Relaxed structures from a DFT study of CH3N(CH3)CH2CHN(CH3)CH3 adsorbed on Al/Co-terminated CoAl(110)

They can include metastable forms and reference structures, such as a clean host or a free molecule. Learned potentials proposed many of the starting structures, and made any amorphous part.

A slab (Al32C6Co32H15N2), relaxed in rev-vdW-DF2 with the first 32 atoms held:
87
Lattice="9.8332 0 0 -3.2777 9.2708 0 0 0 22.5" pbc="T T F"
Al 0 0 6
Co 2.458 0 6
Al 4.917 0 6
Co 7.375 0 6
Co -0.819 2.318 6
Al 1.639 2.318 6
Co 4.097 2.318 6
Al 6.555 2.318 6
Al -1.639 4.635 6
Co 0.819 4.635 6
Al 3.278 4.635 6
Co 5.736 4.635 6
Co -2.458 6.953 6
Al 0 6.953 6
Co 2.458 6.953 6
Al 4.917 6.953 6
Co 0.819 1.159 8.007
Al 3.278 1.159 8.007
Co 5.736 1.159 8.007
Al 8.194 1.159 8.007
Al 0 3.477 8.007
Co 2.458 3.477 8.007
Al 4.917 3.477 8.007
Co 7.375 3.477 8.007
Co -0.819 5.794 8.007
Al 1.639 5.794 8.007
Co 4.097 5.794 8.007
Al 6.555 5.794 8.007
Al -1.639 8.112 8.007
Co 0.819 8.112 8.007
Al 3.278 8.112 8.007
Co 5.736 8.112 8.007
Co 7.373 0 9.988
Co -0.803 2.304 9.991
Co 4.082 2.335 9.991
Al 6.559 2.319 10.006
Co 0.835 4.627 10.001
Co 5.73 4.639 9.987
Al 8.185 4.638 10.013
Co -2.457 6.967 10.014
Al -0.003 6.953 10.004
Co 2.462 6.951 9.984
Al 4.914 6.951 9.998
Co -0.838 9.263 10.005
Al 1.644 9.269 10.006
Al 0.005 0.003 10.06
Al 1.641 2.326 10.066
Al 3.268 4.633 10.065
Co 5.733 1.186 11.933
Co 7.356 3.462 11.938
Co -0.821 5.821 11.925
Co 4.116 5.843 11.946
Co 0.797 8.11 11.911
Co 5.684 8.075 11.925
Al 3.305 1.136 11.99
Al -0.058 3.499 12.037
Al 8.181 1.15 12.095
Co 0.829 1.198 12.08
Al 4.918 3.499 12.061
Al 1.643 5.821 12.077
Al 6.571 5.78 12.124
Al 3.24 8.136 12.135
Co 2.418 3.465 12.168
Al -1.66 8.126 12.33
C 1.297 0.912 14.038
H 3.394 1.419 14.423
N 2.333 3.213 14.351
H 5.959 8.377 14.42
N -1.783 8.685 14.354
H 0.336 1.174 14.511
H 0.208 3.343 14.574
H 0.33 8.617 14.624
C 2.382 1.764 14.702
H 4.428 3.39 14.684
H 3.519 4.925 14.743
H 1.086 4.878 14.774
C 1.122 3.8 14.978
C 3.493 3.862 15.017
C 6.852 8.155 15.031
H 6.937 7.062 15.125
C -0.589 8.299 15.138
H -0.569 7.201 15.185
H 2.321 1.696 15.813
H 6.742 8.608 16.033
H 1.151 3.632 16.073
H 3.409 3.754 16.116
H -0.621 8.707 16.164

A slab (Al32C6Co32H15N2), relaxed in rev-vdW-DF2 with the first 32 atoms held:
87
Lattice="9.8332 0 0 -3.2777 9.2708 0 0 0 22.5" pbc="T T F"
Al 0 0 6
Co 2.458 0 6
Al 4.917 0 6
Co 7.375 0 6
Co -0.819 2.318 6
Al 1.639 2.318 6
Co 4.097 2.318 6
Al 6.555 2.318 6
Al -1.639 4.635 6
Co 0.819 4.635 6
Al 3.278 4.635 6
Co 5.736 4.635 6
Co -2.458 6.953 6
Al 0 6.953 6
Co 2.458 6.953 6
Al 4.917 6.953 6
Co 0.819 1.159 8.007
Al 3.278 1.159 8.007
Co 5.736 1.159 8.007
Al 8.194 1.159 8.007
Al 0 3.477 8.007
Co 2.458 3.477 8.007
Al 4.917 3.477 8.007
Co 7.375 3.477 8.007
Co -0.819 5.794 8.007
Al 1.639 5.794 8.007
Co 4.097 5.794 8.007
Al 6.555 5.794 8.007
Al -1.639 8.112 8.007
Co 0.819 8.112 8.007
Al 3.278 8.112 8.007
Co 5.736 8.112 8.007
Al 0.001 0.003 10.04
Co 2.454 0.025 10.012
Al 4.917 0.003 10.022
Co 7.389 0.006 10.019
Al 1.642 2.319 10.028
Co 4.088 2.307 10.017
Al 6.552 2.313 10.017
Co 9.011 2.298 10.01
Al -1.638 4.635 10.008
Co 0.824 4.644 9.983
Al 3.286 4.639 10.003
Co 5.738 4.635 9.99
Al 4.908 6.945 10.004
Co 7.37 6.947 9.991
Al -0.003 6.958 10.011
Co 2.455 6.952 9.991
Co 5.742 1.157 11.945
Co 2.487 3.507 11.913
Co 7.394 3.462 11.924
Co -0.816 5.793 11.943
Co 4.098 5.788 11.938
Co 0.805 8.117 11.93
Co 5.721 8.061 11.918
Co 0.843 1.172 12.027
Al 0.003 3.496 12.03
Al 4.94 3.47 12.111
Al 1.64 5.806 12.135
Al 6.561 5.764 12.13
Al -1.638 8.104 12.057
Al 3.256 8.109 12.101
Al 8.208 1.167 12.349
Al 3.276 1.152 12.401
C 0.514 1.424 14.005
H 5.901 8.239 14.183
H 0.579 2.488 14.292
N 8.905 1.064 14.371
N 2.938 1.172 14.618
H 2.517 3.259 14.555
H -1.739 8.89 14.69
C 1.55 0.704 14.88
H 8.351 3.039 14.876
H 0.499 8.522 14.889
C 5.458 8.969 14.892
H 4.176 2.835 15.017
H 4.385 8.745 14.974
H 4.915 0.604 15.071
C 3.123 2.544 15.135
C 3.892 0.268 15.292
C 8.316 2.033 15.317
H 7.259 1.772 15.484
H 5.93 8.844 15.883
H 1.351 0.854 15.967
H 2.844 2.594 16.205
H 8.853 2.025 16.284
H 3.725 0.264 16.386

A slab (Al32C6Co32H15N2), relaxed in rev-vdW-DF2 with the first 32 atoms held:
87
Lattice="9.8332 0 0 -3.2777 9.2708 0 0 0 22.5" pbc="T T F"
Al 0 0 6
Co 2.458 0 6
Al 4.917 0 6
Co 7.375 0 6
Co -0.819 2.318 6
Al 1.639 2.318 6
Co 4.097 2.318 6
Al 6.555 2.318 6
Al -1.639 4.635 6
Co 0.819 4.635 6
Al 3.278 4.635 6
Co 5.736 4.635 6
Co -2.458 6.953 6
Al 0 6.953 6
Co 2.458 6.953 6
Al 4.917 6.953 6
Co 0.819 1.159 8.007
Al 3.278 1.159 8.007
Co 5.736 1.159 8.007
Al 8.194 1.159 8.007
Al 0 3.477 8.007
Co 2.458 3.477 8.007
Al 4.917 3.477 8.007
Co 7.375 3.477 8.007
Co -0.819 5.794 8.007
Al 1.639 5.794 8.007
Co 4.097 5.794 8.007
Al 6.555 5.794 8.007
Al -1.639 8.112 8.007
Co 0.819 8.112 8.007
Al 3.278 8.112 8.007
Co 5.736 8.112 8.007
Al 0.001 -0.001 9.967
Co 2.476 0.012 10.025
Al 4.916 0.007 10.023
Al 1.632 2.323 10.03
Co 4.092 2.304 10.017
Co 9.001 2.323 9.986
Co 0.81 4.643 9.987
Al 3.278 4.636 9.971
Co 5.743 4.626 9.994
Al 8.191 4.633 10.006
Co -2.448 6.945 9.988
Al 4.928 6.944 10.027
Al 0.006 6.964 10.049
Co 2.466 6.977 10.025
Co 4.084 9.257 10.011
Al 6.542 2.305 10.054
Co 0.745 1.111 11.904
Co 2.478 3.559 11.905
Co 4.071 5.716 11.911
Co 5.805 8.163 11.901
Co 7.399 3.516 11.96
Co -0.855 5.75 11.951
Co 0.856 8.225 12.031
Co 5.611 1.018 12.067
Al 8.132 1.18 12.07
Al 4.951 3.428 12.099
Al 0.026 3.451 12.124
Al 1.601 5.83 12.07
Al 6.517 5.819 12.141
Al -1.606 8.09 12.082
Al 3.134 1.265 12.327
Al 3.429 8.029 12.258
H 1.031 8.368 13.711
C 1.868 9.205 13.756
N 3.035 8.375 14.284
H 7.491 0.85 14.516
N 3.196 1.244 14.577
H 1.873 6.63 14.617
H 3.548 3.33 14.713
H 1.233 0.496 14.785
H -0.778 8.518 14.82
C 4.591 0.851 14.87
H 5.204 1.761 14.932
H 1.852 2.834 14.913
H 4.988 8.596 15.044
C 4.044 9.16 15.023
C 2.246 0.266 15.147
C 2.644 7.225 15.126
C 2.891 2.568 15.156
H 3.528 6.587 15.28
H 4.62 0.356 15.864
H 6.987 0.087 16.057
H 2.259 7.559 16.107
H 2.273 0.31 16.253
H 3.025 2.547 16.255

A slab (Al32C6Co32H15N2), relaxed in rev-vdW-DF2 with the first 32 atoms held:
87
Lattice="9.8332 0 0 -3.2777 9.2708 0 0 0 22.5" pbc="T T F"
Al 0 0 6
Co 2.458 0 6
Al 4.917 0 6
Co 7.375 0 6
Co -0.819 2.318 6
Al 1.639 2.318 6
Co 4.097 2.318 6
Al 6.555 2.318 6
Al -1.639 4.635 6
Co 0.819 4.635 6
Al 3.278 4.635 6
Co 5.736 4.635 6
Co -2.458 6.953 6
Al 0 6.953 6
Co 2.458 6.953 6
Al 4.917 6.953 6
Co 0.819 1.159 8.007
Al 3.278 1.159 8.007
Co 5.736 1.159 8.007
Al 8.194 1.159 8.007
Al 0 3.477 8.007
Co 2.458 3.477 8.007
Al 4.917 3.477 8.007
Co 7.375 3.477 8.007
Co -0.819 5.794 8.007
Al 1.639 5.794 8.007
Co 4.097 5.794 8.007
Al 6.555 5.794 8.007
Al -1.639 8.112 8.007
Co 0.819 8.112 8.007
Al 3.278 8.112 8.007
Co 5.736 8.112 8.007
Co 2.453 0 9.986
Co -0.81 2.333 9.966
Al 1.643 2.325 10.01
Co 4.12 2.298 10.001
Al 6.551 2.315 10.046
Al -1.635 4.645 10.006
Co 0.817 4.637 9.995
Al 3.269 4.625 10.005
Co 5.734 4.637 9.974
Al -0.007 6.947 10.01
Co 2.45 6.946 9.978
Co 7.338 6.979 10.012
Co 4.111 9.261 10.032
Al 4.916 0.005 10.052
Al 9.831 0.003 10.057
Al 4.91 6.954 10.057
Co 0.843 1.21 11.946
Co 2.463 3.471 11.947
Co 7.398 3.524 11.934
Co 4.062 5.731 11.933
Co -0.848 5.811 11.943
Co 0.787 8.071 11.941
Al 8.236 1.25 11.969
Al 6.541 5.779 12.036
Al 3.218 8.062 11.994
Al 3.272 1.159 12.084
Co 5.752 1.151 12.142
Al 4.914 3.477 12.062
Al -1.639 8.124 12.056
Al 0.011 3.514 12.165
Al 1.612 5.771 12.162
Co 5.619 8.159 12.31
C 4.56 8.454 14.043
N 6.054 0.973 14.329
N 5.908 8.006 14.329
H 8.114 1.317 14.417
H 3.861 7.658 14.35
H 0.306 0.637 14.461
H 6.643 3 14.55
H 1.761 8.363 14.479
H 5.248 6.01 14.569
C 7.422 0.5 14.683
H 4.052 0.519 14.83
H 4.898 2.687 14.8
H 6.983 6.284 14.919
C 5.049 0.08 14.963
C 5.91 2.302 14.981
C 5.97 6.703 15.024
H -1.994 8.515 14.966
C -3.004 8.949 14.997
H 7.463 0.391 15.792
H 1.988 9.247 16.046
H 6.074 2.207 16.074
H 5.736 6.844 16.096
H 6.531 9.092 16.052

A slab (Al32C6Co32H15N2), relaxed in rev-vdW-DF2 with the first 32 atoms held:
87
Lattice="9.8332 0 0 -3.2777 9.2708 0 0 0 22.5" pbc="T T F"
Al 0 0 6
Co 2.458 0 6
Al 4.917 0 6
Co 7.375 0 6
Co -0.819 2.318 6
Al 1.639 2.318 6
Co 4.097 2.318 6
Al 6.555 2.318 6
Al -1.639 4.635 6
Co 0.819 4.635 6
Al 3.278 4.635 6
Co 5.736 4.635 6
Co -2.458 6.953 6
Al 0 6.953 6
Co 2.458 6.953 6
Al 4.917 6.953 6
Co 0.819 1.159 8.007
Al 3.278 1.159 8.007
Co 5.736 1.159 8.007
Al 8.194 1.159 8.007
Al 0 3.477 8.007
Co 2.458 3.477 8.007
Al 4.917 3.477 8.007
Co 7.375 3.477 8.007
Co -0.819 5.794 8.007
Al 1.639 5.794 8.007
Co 4.097 5.794 8.007
Al 6.555 5.794 8.007
Al -1.639 8.112 8.007
Co 0.819 8.112 8.007
Al 3.278 8.112 8.007
Co 5.736 8.112 8.007
Co 2.439 0.011 9.994
Co 7.385 0.003 10.014
Co 4.088 2.326 9.999
Al 6.555 2.313 9.999
Co 9.008 2.303 10.006
Co 0.842 4.629 9.994
Co 5.732 4.641 9.978
Al 8.189 4.642 10.003
Co 2.463 6.947 9.992
Al 4.915 6.95 10
Co -2.457 6.954 9.99
Al 0.001 6.957 10.007
Al 1.644 9.26 10.015
Al -0.001 0.008 10.056
Al 1.65 2.325 10.057
Al 3.279 4.625 10.068
Co 5.761 1.165 11.927
Co 7.376 3.449 11.9
Co -0.788 5.793 11.93
Co 0.818 8.081 11.943
Co 5.721 8.051 11.926
Al 3.329 1.104 12.044
Co 0.864 1.197 12.04
Al -0.026 3.486 11.987
Co 4.139 5.826 11.954
Al 4.949 3.493 12.066
Al 1.67 5.792 12.082
Al 6.595 5.765 12.134
Al -1.64 8.104 12.1
Al 3.264 8.118 12.142
Co 2.488 3.421 12.166
Al 8.197 1.124 12.317
C 0.298 1.96 13.855
H -0.056 3.022 13.928
H 6.457 8.61 14.32
N 8.879 1.269 14.355
N 2.374 3.16 14.45
H 2.104 1.076 14.709
H 4.172 2.039 14.651
H 7.825 3.058 14.744
H 0.823 4.622 14.697
C 1.503 1.993 14.797
H 2.485 5.234 14.832
H 4.344 3.803 14.88
C 5.852 9.237 14.994
C 3.698 2.935 15.076
C 1.826 4.389 15.077
H 4.891 8.732 15.168
C 8.073 2.117 15.259
H 7.134 1.594 15.491
H 1.2 2.099 15.864
H 9.654 0.09 15.96
H 8.614 2.329 16.2
H 3.583 2.807 16.171
H 1.78 4.266 16.178
